Relaxed structures from a DFT study of an O vacancy near the interface of monoclinic HfO2(001) on amorphous SiO2

They can include metastable forms and reference structures, such as a clean host or a free molecule. Learned potentials proposed many of the starting structures, and made any amorphous part.

A periodic cell (Hf50O177Si39, charge -2), relaxed in r2SCAN:
266
Lattice="11.4649 0 0 0.1224 11.5557 0 0 0 26.6217" pbc="T T T"
O 10.492 1.838 0.096
O 0.531 4.05 0.057
O 1.008 6.683 0.106
O 3.437 11.286 0.075
O 2.929 8.542 0.151
O 7.972 8.921 0.163
O 6.125 4.155 0.276
O 5.747 7.142 0.353
O 2.783 2.285 0.51
O 9.656 5.285 0.53
O 0.636 9.28 0.501
O 7.441 0.242 0.653
Hf 5.667 11.367 0.734
Hf 3.964 6.867 1.043
Hf 10 9.01 0.971
Hf 0.78 2.239 1.228
Hf 7.744 4.49 1.208
Hf 9.119 0.797 1.405
Hf 4.732 3.202 1.407
Hf 0.136 5.604 1.59
Hf 2.405 10.072 1.558
O 1.206 0.316 1.773
O 8.313 2.698 1.79
O 3.694 4.95 1.797
Hf 6.867 7.921 1.768
O 5.852 9.67 1.891
O 10.617 7.355 2.001
O 5.482 1.455 2.373
O 7.781 6.15 2.426
O 10.159 10.728 2.397
O 0.929 3.77 2.543
O 3.256 8.36 2.586
O 10.819 1.765 2.737
O 8.677 8.736 2.694
O 3.907 10.949 2.74
O 6.322 4.041 2.805
O 1.629 6.264 2.86
O 3.544 2.845 3.232
O 10.315 5.12 3.245
O 8.154 0.586 3.292
O 1.242 9.747 3.278
Hf 0.21 0.011 3.641
Hf 7.139 2.328 3.691
Hf 2.637 4.635 3.678
Hf 9.403 6.992 3.714
Hf 4.891 9.238 3.701
Hf 3.988 1.019 4.006
Hf 10.862 3.384 4.14
Hf 6.287 5.85 4.089
Hf 1.749 7.923 4.118
Hf 8.681 10.323 4.084
O 1.949 0.779 4.401
O 6.665 10.072 4.437
O 8.869 3.029 4.506
O 4.301 5.437 4.478
O 11.198 7.58 4.561
O 5.859 1.292 5.027
O 1.321 3.635 5.105
O 8.247 5.87 5.141
O 3.665 8.208 5.149
O 10.561 10.566 5.051
O 11.161 1.469 5.337
O 4.369 10.697 5.334
O 6.602 3.719 5.384
O 2.038 6.085 5.434
O 8.959 8.445 5.383
O 3.601 2.027 5.904
O 1.373 8.971 5.921
O 8.285 11.314 5.935
O 10.505 4.364 5.976
O 5.93 6.597 6.032
Hf 1.6 1.738 6.261
Hf 8.46 4.068 6.316
Hf 10.849 8.614 6.323
Hf 6.277 10.97 6.258
Hf 3.918 6.349 6.36
Hf 9.911 0.425 6.693
Hf 5.319 2.741 6.693
Hf 7.686 7.355 6.702
Hf 3.12 9.649 6.706
Hf 0.771 5.054 6.771
O 2.138 11.442 7.038
O 8.98 2.24 7.142
O 4.357 4.516 7.138
O 6.699 9.126 7.076
O 11.316 6.848 7.238
O 10.882 10.284 7.646
O 6.217 1.053 7.658
O 1.655 3.351 7.719
O 8.571 5.662 7.772
O 3.998 7.961 7.764
O 4.777 10.527 7.927
O 0.105 1.294 7.953
O 7.012 3.636 7.994
O 9.348 8.197 8.027
O 2.446 5.917 8.051
O 8.828 0.083 8.526
O 2.007 9.298 8.503
O 4.277 2.423 8.553
O 11.151 4.704 8.637
O 6.647 7.029 8.661
Hf 7.915 1.876 8.879
Hf 5.67 8.803 8.906
Hf 1.09 11.106 8.855
Hf 3.32 4.2 8.958
Hf 10.222 6.516 9.04
Hf 4.71 0.591 9.267
Hf 9.382 9.832 9.328
Hf 0.161 2.89 9.359
Hf 7.105 5.213 9.4
Hf 2.489 7.556 9.426
O 2.711 0.239 9.675
O 7.394 9.527 9.718
O 9.638 2.433 9.884
O 5.095 4.896 9.855
O 0.521 7.116 9.912
O 6.592 0.829 10.249
O 11.256 10.115 10.203
O 2.02 3.162 10.311
O 8.954 5.385 10.412
O 4.418 7.726 10.39
O 0.461 0.982 10.544
O 7.328 3.293 10.528
O 5.137 10.221 10.504
O 2.819 5.588 10.634
O 9.68 7.912 10.736
O 4.321 1.602 11.083
O 2.102 8.853 11.103
O 8.964 10.951 11.135
O 11.251 3.87 11.268
Hf 2.317 1.198 11.515
O 6.709 6.129 11.531
Hf 9.21 3.636 11.576
Hf 4.707 5.925 11.602
Hf 7.058 10.451 11.582
Hf 0.11 8.26 11.689
Hf 6.135 2.192 11.774
Hf 10.745 11.532 11.813
Hf 3.844 9.467 11.881
Hf 1.557 4.581 12.017
Hf 8.417 7.029 12.358
O 7.537 8.76 12.38
O 3.027 11.144 12.378
O 5.006 3.84 12.482
O 1.457 6.888 12.559
O 11.005 9.842 12.717
O 9.638 1.643 12.806
O 7.2 0.663 12.878
O 2.534 2.879 12.851
O 7.605 3.071 13.046
O 3.996 7.741 13.017
O 0.683 0.657 13.148
O 9.361 4.928 13.106
O 5.46 10.49 13.082
O 10.485 7.075 13.178
O 3.292 5.404 13.259
Si 3.997 3.085 13.531
O 4.765 1.579 13.629
Si 8.242 1.701 13.636
Si 2.71 6.89 13.574
O 0.495 4.79 13.666
Si 10.6 5.587 13.934
Si 5.022 0.023 14.233
O 1.587 9.809 14.265
O 8.073 6.934 14.365
Si 0.818 11.277 14.451
O 3.895 3.539 15.038
O 2.279 7.383 15.066
O 3.932 10.988 15.093
O 10.782 11.026 15.073
O 8.186 1.673 15.267
O 6.129 0.219 15.39
O 10.425 5.402 15.547
Si 1.58 8.774 15.524
O 8.923 9.138 15.578
O 1.523 0.399 15.7
Si 8.212 7.67 15.767
O 11.49 8.618 15.924
Si 10.336 9.771 16.006
Si 6.878 1.366 16.223
Si 2.887 11.091 16.299
O 5.974 2.713 16.441
O 6.754 7.842 16.432
Si 4.585 3.567 16.479
O 2.402 9.575 16.687
O 4.769 5.135 16.811
O 9.026 6.913 16.986
Si 10.255 5.872 17.077
O 3.486 2.942 17.477
O 10.261 10.306 17.518
O 3.395 0.287 17.574
O 0.141 6.6 17.599
O 7.211 0.766 17.691
O 4.551 7.699 17.657
Si 6.061 8.31 17.796
Si 4.184 6.139 17.945
O 6.292 9.9 17.876
O 2.602 5.979 18.126
O 10.012 4.701 18.221
Si 3.055 1.669 18.357
O 1.481 1.688 18.692
Si 7.025 11.077 18.712
Si 1.197 6.384 18.794
Si 10.066 10.571 19.084
O 6.612 7.707 19.212
O 4.943 5.673 19.291
O 8.462 10.663 19.363
O 10.719 0.376 19.47
O 1.361 7.733 19.648
O 3.97 1.74 19.669
Si 10.693 4.396 19.697
O 0.638 5.2 19.744
Si 0.371 1.471 19.859
O 10.758 9.379 19.943
O 5.953 11.407 19.873
O 11.011 2.845 19.982
Si 6.104 6.449 20.098
O 7.356 5.479 20.347
Si 0.747 8.93 20.525
O 1.82 10.156 20.459
Si 4.819 0.817 20.681
O 9.767 4.871 20.934
O 1.179 1.024 21.211
O 5.826 1.77 21.488
O 5.427 6.843 21.523
O 3.681 0.022 21.552
Si 8.306 5.044 21.586
Si 2.199 11.262 21.603
O 5.183 4.226 22.027
O 0.594 8.488 22.074
O 7.722 3.624 22.167
Si 6.219 3.033 22.401
Si 5.011 5.729 22.635
O 8.287 6.223 22.709
O 1.735 10.624 23.033
O 3.545 5.898 23.22
Si 0.785 9.332 23.452
O 6.053 2.455 23.907
O 6.019 5.83 23.886
Si 7.403 6.613 24.049
O 10.805 9.805 23.965
O 10.141 0.692 24.315
O 7.145 8.174 24.3
O 11.255 2.976 24.407
O 1.72 4.678 24.383
O 8.295 10.407 24.516
O 3.533 1.414 24.593
O 1.416 8.419 24.615
Si 3.219 5.183 24.663
O 10.702 5.479 24.745
Si 9.823 10.759 24.818
Si 4.808 2.412 24.929
O 4.15 3.874 24.916
Si 0.337 4.353 25.081
Si 11.098 1.604 25.205
O 8.159 5.962 25.319
Si 7.288 9.421 25.359
O 1.129 1.046 25.654
O 5.944 10.223 25.722
Si 9.7 6.204 25.788
O 3.435 6.146 25.875
Si 2.758 1.071 25.986
O 10.075 7.737 25.969
Si 1.436 8.144 26.222
O 5.215 1.809 26.389
O 10.018 10.783 26.426

A periodic cell (Hf50O177Si39, charge -1, net moment 1 μB), relaxed in r2SCAN:
266
Lattice="11.4649 0 0 0.1224 11.5557 0 0 0 26.6217" pbc="T T T"
O 10.486 1.839 0.096
O 0.525 4.059 0.055
O 1.052 6.695 0.136
O 2.91 8.572 0.124
O 3.438 11.3 0.079
O 7.958 8.921 0.155
O 6.133 4.153 0.286
O 2.779 2.289 0.515
O 9.643 5.292 0.541
O 5.679 7.081 0.486
O 0.619 9.288 0.496
O 7.444 0.26 0.625
Hf 5.675 11.389 0.702
Hf 3.838 6.839 1.001
Hf 10.003 9.015 0.972
Hf 0.775 2.237 1.224
Hf 7.741 4.493 1.226
Hf 9.118 0.793 1.4
Hf 4.724 3.197 1.399
Hf 2.398 10.081 1.546
Hf 0.135 5.597 1.587
Hf 6.863 7.96 1.744
O 1.194 0.311 1.77
O 8.309 2.695 1.799
O 3.668 4.944 1.777
O 5.848 9.701 1.889
O 10.621 7.355 2.006
O 5.468 1.448 2.365
O 7.736 6.173 2.449
O 10.143 10.712 2.397
O 0.921 3.77 2.543
O 3.276 8.35 2.567
O 10.814 1.754 2.737
O 8.655 8.704 2.71
O 6.312 4.031 2.812
O 3.874 10.949 2.762
O 1.637 6.264 2.855
O 3.543 2.856 3.229
O 10.31 5.115 3.241
O 8.133 0.564 3.28
O 1.243 9.737 3.269
Hf 0.211 0.006 3.645
Hf 7.141 2.314 3.69
Hf 2.627 4.633 3.69
Hf 9.445 6.977 3.721
Hf 4.851 9.302 3.706
Hf 3.98 1.039 4.015
Hf 10.86 3.37 4.146
Hf 6.302 5.787 4.125
Hf 1.755 7.924 4.121
Hf 8.676 10.312 4.089
O 1.943 0.784 4.4
O 6.66 9.996 4.45
O 8.864 3.023 4.507
O 4.309 5.423 4.476
O 11.21 7.567 4.566
O 5.863 1.294 5.025
O 10.553 10.556 5.045
O 1.317 3.637 5.102
O 8.246 5.883 5.143
O 3.66 8.23 5.138
O 11.157 1.465 5.335
O 4.374 10.714 5.339
O 6.601 3.742 5.384
O 2.051 6.084 5.431
O 8.957 8.414 5.385
O 3.599 2.039 5.9
O 1.37 8.968 5.919
O 8.278 11.309 5.92
O 10.504 4.364 5.973
O 5.939 6.643 6.006
Hf 1.595 1.736 6.271
Hf 8.467 4.058 6.331
Hf 10.852 8.613 6.337
Hf 6.277 10.956 6.274
Hf 3.923 6.354 6.364
Hf 9.906 0.418 6.698
Hf 5.321 2.742 6.701
Hf 7.699 7.347 6.746
Hf 3.116 9.65 6.719
Hf 0.772 5.055 6.78
O 2.14 11.442 7.035
O 8.977 2.232 7.138
O 4.377 4.532 7.14
O 6.724 9.129 7.101
O 11.318 6.849 7.239
O 10.882 10.278 7.642
O 6.213 1.045 7.653
O 1.658 3.349 7.713
O 8.573 5.655 7.775
O 4.002 7.959 7.759
O 0.103 1.289 7.949
O 4.782 10.518 7.927
O 7.017 3.627 7.996
O 2.449 5.914 8.048
O 9.351 8.19 8.034
O 8.822 0.074 8.518
O 4.279 2.425 8.544
O 2.008 9.296 8.502
O 11.155 4.702 8.633
O 6.647 7.021 8.66
Hf 7.915 1.87 8.891
Hf 5.671 8.802 8.924
Hf 1.09 11.106 8.864
Hf 3.325 4.204 8.967
Hf 10.228 6.51 9.059
Hf 4.709 0.592 9.273
Hf 9.381 9.828 9.343
Hf 0.163 2.887 9.365
Hf 7.104 5.205 9.418
Hf 2.493 7.554 9.438
O 2.71 0.242 9.668
O 7.395 9.515 9.732
O 9.639 2.428 9.877
O 5.097 4.887 9.862
O 0.527 7.106 9.918
O 6.593 0.829 10.249
O 11.258 10.117 10.201
O 2.024 3.165 10.305
O 8.961 5.377 10.409
O 4.425 7.726 10.388
O 0.463 0.982 10.543
O 7.332 3.288 10.533
O 5.139 10.223 10.508
O 2.826 5.591 10.638
O 9.687 7.908 10.737
O 4.321 1.607 11.075
O 2.107 8.845 11.105
O 8.966 10.952 11.134
O 11.254 3.863 11.266
Hf 2.317 1.2 11.52
O 6.714 6.123 11.526
Hf 9.214 3.626 11.585
Hf 4.709 5.918 11.619
Hf 7.061 10.449 11.596
Hf 0.114 8.252 11.702
Hf 6.134 2.188 11.784
Hf 10.75 11.531 11.821
Hf 3.85 9.463 11.889
Hf 1.557 4.582 12.026
Hf 8.417 7.025 12.373
O 7.542 8.76 12.389
O 3.029 11.141 12.365
O 5.009 3.843 12.488
O 1.462 6.88 12.566
O 11.005 9.836 12.713
O 9.64 1.645 12.802
O 2.538 2.88 12.847
O 7.206 0.661 12.879
O 7.607 3.068 13.048
O 4.003 7.724 13.011
O 0.691 0.656 13.145
O 9.361 4.928 13.101
O 5.46 10.492 13.086
O 10.487 7.07 13.181
O 3.292 5.395 13.27
Si 3.997 3.087 13.538
O 4.773 1.581 13.617
Si 8.247 1.699 13.642
Si 2.714 6.885 13.585
O 0.49 4.782 13.666
Si 10.597 5.581 13.941
Si 5.027 0.029 14.238
O 1.593 9.816 14.265
O 8.075 6.925 14.366
Si 0.826 11.284 14.458
O 3.882 3.517 15.049
O 2.288 7.393 15.07
O 3.929 11.006 15.089
O 10.785 11.031 15.062
O 8.195 1.671 15.27
O 6.134 0.228 15.392
O 10.415 5.39 15.547
Si 1.59 8.785 15.53
O 8.935 9.134 15.554
O 1.524 0.408 15.707
Si 8.22 7.672 15.767
O 11.501 8.63 15.931
Si 10.338 9.777 15.999
Si 6.883 1.375 16.228
Si 2.893 11.106 16.307
O 5.986 2.727 16.431
O 6.762 7.85 16.425
Si 4.594 3.576 16.481
O 2.415 9.587 16.69
O 4.772 5.15 16.784
O 9.038 6.92 16.984
Si 10.259 5.87 17.079
O 3.511 2.962 17.502
O 10.241 10.316 17.506
O 3.407 0.307 17.574
O 0.158 6.585 17.582
O 7.207 0.778 17.697
O 4.562 7.707 17.656
Si 6.072 8.318 17.79
Si 4.198 6.144 17.933
O 6.303 9.907 17.871
O 2.618 5.982 18.127
O 10.012 4.707 18.23
Si 3.067 1.684 18.368
O 1.492 1.703 18.695
Si 7.028 11.084 18.715
Si 1.207 6.38 18.785
Si 10.065 10.581 19.075
O 6.632 7.71 19.201
O 4.971 5.666 19.269
O 8.464 10.678 19.369
O 10.731 0.379 19.454
O 1.358 7.733 19.636
O 3.972 1.741 19.688
Si 10.703 4.398 19.699
O 0.649 5.198 19.738
Si 0.377 1.476 19.855
O 10.758 9.383 19.926
O 5.95 11.4 19.875
O 11.012 2.846 19.987
Si 6.125 6.448 20.08
O 7.375 5.479 20.345
Si 0.744 8.931 20.507
O 1.822 10.152 20.456
Si 4.821 0.808 20.689
O 9.785 4.875 20.945
O 1.181 1.021 21.209
O 5.834 1.749 21.505
O 5.439 6.84 21.504
O 3.681 0.014 21.561
Si 8.32 5.039 21.582
Si 2.198 11.258 21.598
O 5.197 4.218 22.011
O 0.578 8.487 22.059
O 7.733 3.619 22.165
Si 6.231 3.026 22.392
Si 5.017 5.723 22.605
O 8.291 6.213 22.718
O 1.725 10.621 23.03
O 3.539 5.874 23.174
Si 0.771 9.331 23.432
O 6.053 2.475 23.91
O 6.002 5.837 23.878
Si 7.394 6.608 24.038
O 10.795 9.8 23.964
O 10.139 0.692 24.316
O 7.133 8.169 24.302
O 11.244 2.98 24.408
O 1.704 4.687 24.375
O 8.29 10.413 24.507
O 3.527 1.426 24.59
Si 3.209 5.184 24.621
O 1.387 8.407 24.601
O 10.691 5.485 24.757
Si 9.82 10.76 24.81
Si 4.802 2.426 24.918
O 4.136 3.885 24.933
Si 0.326 4.356 25.076
Si 11.092 1.608 25.203
O 8.138 5.978 25.332
Si 7.285 9.428 25.338
O 1.125 1.058 25.663
O 5.939 10.218 25.713
O 3.429 6.184 25.81
Si 9.682 6.205 25.793
Si 2.756 1.081 25.982
O 10.08 7.733 25.986
Si 1.415 8.162 26.203
O 5.209 1.818 26.381
O 10.004 10.779 26.424

A periodic cell (Hf50O177Si39, charge +1, net moment 1 μB), relaxed in r2SCAN:
266
Lattice="11.4649 0 0 0.1224 11.5557 0 0 0 26.6217" pbc="T T T"
O 10.519 1.85 0.087
O 0.527 4.106 0.088
O 2.889 8.674 0.096
O 7.909 8.789 0.064
O 3.473 11.344 0.093
O 1.256 6.758 0.219
O 6.167 4.23 0.309
O 2.788 2.314 0.508
O 9.641 5.31 0.507
O 0.582 9.322 0.501
O 7.461 0.209 0.633
Hf 5.682 11.405 0.656
Hf 9.992 9.017 0.947
Hf 3.298 6.769 1.102
Hf 0.788 2.235 1.228
Hf 7.787 4.472 1.24
Hf 9.14 0.771 1.385
Hf 4.752 3.192 1.382
Hf 2.405 10.125 1.546
Hf 0.086 5.569 1.593
Hf 6.82 7.984 1.67
O 1.192 0.318 1.771
O 8.309 2.655 1.783
O 3.67 4.911 1.783
O 5.81 9.662 1.824
O 10.626 7.362 1.997
O 5.471 1.432 2.349
O 7.72 6.159 2.428
O 10.125 10.655 2.39
O 0.901 3.783 2.554
O 3.255 8.361 2.571
O 10.813 1.737 2.729
O 8.549 8.646 2.675
O 6.307 3.987 2.816
O 1.728 6.275 2.752
O 3.869 10.95 2.774
O 3.538 2.842 3.212
O 10.306 5.108 3.209
O 8.152 0.542 3.271
O 1.243 9.739 3.268
O 5.804 7.521 3.377
Hf 7.147 2.266 3.683
Hf 2.618 4.59 3.714
Hf 9.478 6.966 3.707
Hf 4.82 9.339 3.742
Hf 0.33 11.554 3.66
Hf 3.972 1.046 4.028
Hf 1.752 7.94 4.145
Hf 8.661 10.292 4.091
Hf 10.853 3.333 4.165
Hf 6.303 5.651 4.163
O 1.935 0.778 4.398
O 6.643 9.99 4.423
O 8.851 3.028 4.489
O 4.316 5.35 4.484
O 11.218 7.531 4.55
O 5.865 1.299 5.021
O 10.542 10.541 5.036
O 1.308 3.621 5.1
O 8.208 5.918 5.085
O 3.64 8.242 5.144
O 11.146 1.462 5.327
O 8.942 8.375 5.34
O 4.372 10.715 5.337
O 6.596 3.774 5.378
O 2.054 6.069 5.386
O 3.593 2.04 5.891
O 10.491 4.377 5.944
O 1.351 8.96 5.913
O 8.269 11.282 5.902
O 5.943 6.609 6.005
Hf 1.589 1.723 6.291
Hf 8.472 4.04 6.348
Hf 10.836 8.607 6.344
Hf 6.27 10.945 6.293
Hf 3.918 6.342 6.376
Hf 9.896 0.402 6.71
Hf 5.315 2.738 6.719
Hf 3.105 9.642 6.748
Hf 0.767 5.051 6.792
Hf 7.688 7.333 6.781
O 2.137 11.432 7.028
O 8.962 2.221 7.114
O 4.375 4.529 7.136
O 6.712 9.113 7.084
O 11.313 6.847 7.221
O 6.202 1.027 7.642
O 10.875 10.259 7.632
O 1.649 3.336 7.703
O 8.567 5.639 7.748
O 3.999 7.939 7.753
O 0.093 1.273 7.936
O 4.774 10.501 7.921
O 7.012 3.608 7.987
O 2.438 5.902 8.024
O 9.341 8.18 8.009
O 8.815 0.064 8.501
O 4.274 2.419 8.53
O 2.001 9.285 8.496
O 11.148 4.694 8.608
O 6.654 7.015 8.657
Hf 7.907 1.858 8.905
Hf 5.66 8.793 8.941
Hf 1.082 11.101 8.877
Hf 3.319 4.198 8.977
Hf 10.223 6.503 9.066
Hf 4.695 0.584 9.284
Hf 0.155 2.88 9.371
Hf 7.093 5.192 9.437
Hf 9.373 9.813 9.355
Hf 2.489 7.542 9.457
O 2.699 0.24 9.656
O 7.385 9.518 9.713
O 9.631 2.423 9.855
O 5.089 4.874 9.856
O 0.523 7.085 9.91
O 6.585 0.828 10.241
O 11.256 10.116 10.192
O 2.021 3.164 10.294
O 8.963 5.366 10.384
O 4.429 7.721 10.38
O 0.454 0.98 10.533
O 7.329 3.28 10.529
O 5.13 10.22 10.503
O 2.826 5.593 10.628
O 9.683 7.913 10.704
O 4.311 1.604 11.063
O 2.109 8.828 11.097
O 8.962 10.947 11.119
O 11.248 3.851 11.249
Hf 2.305 1.197 11.529
O 6.711 6.101 11.504
Hf 9.21 3.61 11.591
Hf 4.703 5.903 11.634
Hf 7.053 10.45 11.597
Hf 0.109 8.241 11.704
Hf 6.124 2.182 11.793
Hf 10.745 11.526 11.826
Hf 3.854 9.454 11.899
Hf 1.55 4.579 12.032
O 3.023 11.13 12.342
Hf 8.403 7.018 12.376
O 7.522 8.749 12.358
O 5 3.84 12.482
O 1.458 6.868 12.564
O 10.989 9.822 12.697
O 9.634 1.649 12.784
O 2.533 2.876 12.84
O 7.208 0.656 12.869
O 7.601 3.061 13.043
O 4.007 7.694 12.993
O 0.696 0.65 13.127
O 9.347 4.927 13.082
O 5.457 10.495 13.076
O 10.475 7.061 13.15
O 3.278 5.38 13.267
Si 3.99 3.084 13.543
O 4.768 1.577 13.602
Si 8.246 1.694 13.644
O 0.468 4.769 13.648
Si 2.71 6.875 13.588
Si 10.582 5.578 13.93
Si 5.029 0.027 14.241
O 1.595 9.819 14.247
O 8.06 6.922 14.346
Si 0.836 11.29 14.454
O 3.878 3.511 15.049
O 10.788 11.037 15.034
O 2.291 7.399 15.062
O 3.93 10.992 15.076
O 8.203 1.667 15.265
O 6.138 0.238 15.383
O 10.404 5.405 15.528
Si 1.587 8.792 15.521
O 8.935 9.132 15.503
O 1.536 0.418 15.691
Si 8.208 7.682 15.747
O 11.495 8.633 15.901
Si 10.331 9.779 15.968
Si 6.888 1.382 16.229
Si 2.899 11.11 16.301
O 5.995 2.737 16.413
O 6.747 7.875 16.386
Si 4.604 3.585 16.479
O 2.404 9.597 16.682
O 4.783 5.162 16.764
O 9.018 6.927 16.962
Si 10.243 5.881 17.063
O 3.528 2.974 17.507
O 10.22 10.316 17.471
O 3.427 0.317 17.555
O 0.134 6.606 17.571
O 4.551 7.722 17.622
O 7.205 0.787 17.696
Si 6.059 8.335 17.757
O 6.292 9.923 17.848
Si 4.186 6.16 17.9
O 2.604 5.992 18.067
O 10.005 4.699 18.191
Si 3.077 1.689 18.357
O 1.498 1.692 18.669
Si 7.026 11.084 18.704
Si 1.202 6.374 18.752
Si 10.059 10.571 19.044
O 6.627 7.718 19.163
O 4.938 5.69 19.253
O 10.737 0.36 19.426
O 8.462 10.669 19.353
Si 10.71 4.38 19.648
O 1.364 7.711 19.631
O 3.97 1.736 19.685
O 0.658 5.174 19.69
Si 0.377 1.463 19.819
O 11.007 2.83 19.948
O 10.758 9.367 19.883
O 5.954 11.394 19.872
Si 6.118 6.457 20.035
O 7.363 5.476 20.29
O 1.822 10.137 20.439
Si 0.739 8.92 20.472
Si 4.819 0.798 20.677
O 9.791 4.863 20.894
O 1.176 1.014 21.183
O 5.826 1.74 21.508
Si 8.326 5.037 21.509
O 5.462 6.843 21.482
O 3.679 0.006 21.554
Si 2.196 11.255 21.566
O 5.17 4.213 21.997
O 0.55 8.492 22.034
O 7.725 3.638 22.126
Si 6.23 3.034 22.356
Si 5.043 5.726 22.574
O 8.334 6.229 22.64
O 1.716 10.628 23.011
O 3.601 5.922 23.228
Si 0.757 9.346 23.386
O 6.064 5.809 23.83
O 6.077 2.505 23.894
Si 7.431 6.626 23.934
O 10.791 9.819 23.959
O 7.114 8.186 24.198
O 10.152 0.726 24.324
O 11.384 2.992 24.414
O 1.798 4.829 24.532
O 8.29 10.43 24.487
O 3.557 1.46 24.595
O 1.355 8.413 24.575
Si 3.337 5.259 24.69
O 10.736 5.483 24.751
Si 9.819 10.787 24.786
Si 4.841 2.451 24.905
O 4.186 3.912 25.003
Si 0.396 4.385 25.09
Si 11.139 1.621 25.192
Si 7.271 9.419 25.25
O 8.174 6.065 25.267
O 1.149 1.035 25.674
Si 9.706 6.217 25.747
O 5.944 10.208 25.684
O 3.691 6.253 25.878
Si 2.777 1.107 25.972
O 10.193 7.716 25.995
Si 1.396 8.258 26.171
O 5.266 1.842 26.373
O 9.97 10.772 26.411
